Relaxed point defects in CsErZnSe3 (Cmcm)

Each is one defect in a periodic cell, named by the atoms that it adds and removes. Nearby atoms may have rearranged, and its site needn't be the most stable one. Unless it was free, the lattice is the bulk crystal's, which may come from another functional.

One interstitial H atom (Cs8Er8HSe24Zn8, charge +1), relaxed in r2SCAN+rVV10:
49
Lattice="6.1382 7.9018 0 4.0921 0 10.7955 10.2303 -7.9018 0" pbc="T T T"
Er 8.194 -0.01 0.004
Se 8.189 -6.026 0.581
Se 6.131 1.845 0.558
Se 2.051 1.853 0.567
Se 10.223 1.85 0.636
Cs 10.262 -3.798 2.531
Cs 14.319 -3.804 2.631
Zn 6.096 0.638 2.648
Cs 6.099 -3.841 2.721
Se 4.073 -0.867 2.687
Se 8.149 -0.87 2.697
Se 16.377 -0.85 2.693
Se 12.321 -0.827 2.706
Zn 10.223 0.61 2.718
Zn 2.042 0.659 2.676
Zn 14.373 0.673 2.671
Cs 8.18 4.067 2.704
Se 6.056 1.9 4.744
Se 12.279 -6.013 4.774
Se 14.418 1.943 4.77
Se 10.223 1.726 4.869
Er 7.982 0.075 5.345
Er 4.042 -0.017 5.386
Er 16.42 -0.004 5.39
Er 12.48 0.111 5.35
Se 10.235 -1.75 5.918
Se 6.122 -1.895 5.988
Se 14.331 -1.863 5.992
Se 8.176 6.019 5.997
H 10.221 -3.22 6.081
Zn 6.116 -0.695 8.1
Zn 14.344 -0.653 8.097
Zn 18.414 -0.652 8.096
Se 4.099 0.833 8.08
Se 8.166 0.809 8.07
Se 12.274 0.828 8.08
Se 16.373 0.866 8.087
Cs 6.156 3.802 8.102
Cs 10.201 3.789 8.104
Cs 12.351 -4.114 8.193
Zn 10.224 -0.607 8.162
Cs 14.262 3.775 8.242
Se 10.235 -1.899 10.175
Se 14.341 -1.861 10.191
Se 18.406 -1.862 10.189
Se 12.259 6.012 10.203
Er 8.163 -0.023 10.791
Er 16.378 0.01 10.788
Er 10.229 7.891 10.783

One interstitial H atom (Cs8Er8HSe24Zn8, charge -1), loosely relaxed in r2SCAN+rVV10:
49
Lattice="6.1382 7.9018 0 4.0921 0 10.7955 10.2303 -7.9018 0" pbc="T T T"
Er 10.228 -7.893 0.005
Er 4.072 -0.068 0.006
Er 8.146 -0.029 0.014
Se 8.146 -6.057 0.594
Se 6.096 1.83 0.614
Se 10.203 1.834 0.587
Se 2.075 1.878 0.605
Se 4.123 -1.094 2.641
Cs 6.156 -3.889 2.709
Cs 10.177 -3.855 2.677
Se 8.157 -0.867 2.694
Se 12.239 -0.887 2.683
Se 16.373 -0.815 2.674
Zn 10.196 0.612 2.69
Zn 14.319 0.583 2.684
Zn 6 0.66 2.736
Cs 8.138 4.064 2.651
Cs 14.351 -3.732 2.757
Zn 2.494 0.971 2.78
H 4.011 1.526 3.421
Se 10.232 1.831 4.786
Se 14.25 1.828 4.779
Se 6.312 1.927 4.837
Se 12.011 -5.918 4.94
Er 4.055 0.258 5.18
Er 8.165 -0.042 5.399
Er 12.251 -0.031 5.386
Er 16.34 -0.033 5.351
Se 6.054 -1.797 5.94
Se 8.21 6.113 5.948
Se 10.214 -1.9 5.995
Se 14.28 -1.901 6.007
Zn 6.078 -0.625 8.048
Cs 10.2 3.829 8.016
Cs 14.27 3.809 8.021
Cs 12.24 -4.114 8.126
Zn 10.209 -0.673 8.091
Zn 14.287 -0.673 8.097
Zn 18.42 -0.61 8.054
Se 8.177 0.823 8.103
Se 12.243 0.834 8.095
Se 16.308 0.827 8.098
Se 4.079 0.896 8.07
Cs 6.161 3.835 8.058
Se 12.236 6.021 10.136
Se 10.216 -1.916 10.172
Se 14.294 -1.896 10.193
Se 18.414 -1.858 10.152
Er 16.35 -0.027 10.774

One interstitial H atom (Cs8Er8HSe24Zn8, atomic moments summing to 0.7 μB), loosely relaxed in r2SCAN+rVV10:
49
Lattice="6.1382 7.9018 0 4.0921 0 10.7955 10.2303 -7.9018 0" pbc="T T T"
Se 8.167 -6.041 0.568
Se 2.025 1.87 0.557
Se 6.135 1.875 0.555
Se 10.224 1.863 0.564
Cs 10.181 -3.807 2.625
Se 8.175 -0.865 2.647
Se 16.355 -0.879 2.648
Zn 2.004 0.624 2.634
Cs 6.12 -3.827 2.678
Cs 14.316 -3.844 2.652
Se 12.267 -0.871 2.654
Se 4.083 -0.814 2.663
Zn 10.223 0.644 2.66
Zn 14.309 0.639 2.662
Zn 6.154 0.662 2.653
Cs 8.205 4.085 2.65
Se 12.089 -5.999 4.716
Se 6.262 1.882 4.741
Se 14.309 1.847 4.756
Se 10.242 1.855 4.753
H 3.843 2.015 4.857
Er 16.335 -0.074 5.368
Er 4.095 -0.012 5.364
Er 8.189 -0.036 5.356
Er 12.264 -0.018 5.354
Se 6.134 -1.89 5.967
Se 10.232 -1.903 5.973
Se 14.287 -1.913 5.971
Se 8.175 6.007 5.965
Se 4.072 0.848 8.05
Cs 12.254 -4.089 8.08
Zn 6.127 -0.656 8.054
Zn 10.219 -0.661 8.055
Zn 14.304 -0.662 8.053
Zn 18.398 -0.661 8.054
Se 8.173 0.844 8.052
Se 12.266 0.842 8.054
Se 16.352 0.836 8.051
Cs 6.126 3.808 8.051
Cs 10.228 3.803 8.052
Cs 14.316 3.804 8.052
Se 14.309 -1.884 10.145
Se 18.404 -1.886 10.144
Se 12.268 6.027 10.149
Se 10.214 -1.877 10.153
Er 8.176 0.004 10.747
Er 10.213 7.892 10.748
Er 12.266 -0.006 10.751
Er 16.356 -0.014 10.755
